Crystal record: Y3Sc3RhPb2 (P-62m)

Y3Sc3RhPb2 was built from Y3Sc3RhSi2 (P-62m; itself a constructed crystal) by replacing Si by Pb.

Method
The geometry is from r2SCAN (VASP, 450 eV cutoff) under symmetry constraints. Values from PBEsol (Quantum ESPRESSO), the machine-learned potential PET-OMAD-S and optPBE-vdW (VASP) follow a separate relaxation.

Computing times, on virtual CPUs of a shared Intel Xeon server
Method | k-points | One run
r2SCAN (VASP) | 5×5×8 | not given
PBEsol (Quantum ESPRESSO) | 5×5×8 | 1.8 min on 8 CPUs
optPBE-vdW (VASP) | 5×5×8 | not given
r2SCAN+rVV10 (VASP) | 5×5×8 | not given
PET-OMAD-S | n/a | under 1 s on 1 CPU
One run is the wall time to compute the 9-atom cell from scratch, at fixed geometry with those k-points, plus any analysis of its bands, orbitals and charges, which differs between methods.

optPBE-vdW is a nonlocal van der Waals functional whose exchange was fitted to molecular dimers. The density of states is a broadened average over interpolated bands, and can be 20% or more from the value at the Fermi level itself. The k-mesh alone can make changes of about 3% in the density of states, so its trend here is hardly resolved. A review of the runs doubts the density of states, as the average over energy may be far from the value at the Fermi level itself, and can even change the other way.

Structure
Hexagonal, P-62m (No. 189), with a = 7.890 Å, c = 4.266 Å
Pb 2d (1/3, 2/3, 1/2)
Sc 3g (0, 0.7720, 1/2)
Y 3f (0, 0.4015, 0)
Rh 1a (0, 0, 0)

Properties
Property | Method and value
Formation energy (eV/atom) | r2SCAN gives −0.671, PBEsol gives −0.584, PET-OMAD-S gives −0.598, optPBE-vdW gives −0.562
Volume per atom (Å³) | r2SCAN gives 25.55, PBEsol gives 24.61, PET-OMAD-S gives 24.66, optPBE-vdW gives 25.68
Bulk modulus (GPa) | PET-OMAD-S gives 64
Density of states within 0.4 eV of E_F (states/eV per atom) | r2SCAN gives 1.01, PBEsol gives 1.14, optPBE-vdW gives 1.19

It has no band gap in r2SCAN, and the states at the Fermi level are mainly Sc d and Y d.

Stability
At 0 K, PET-OMAD-S finds no imaginary vibration in a supercell of 18 atoms.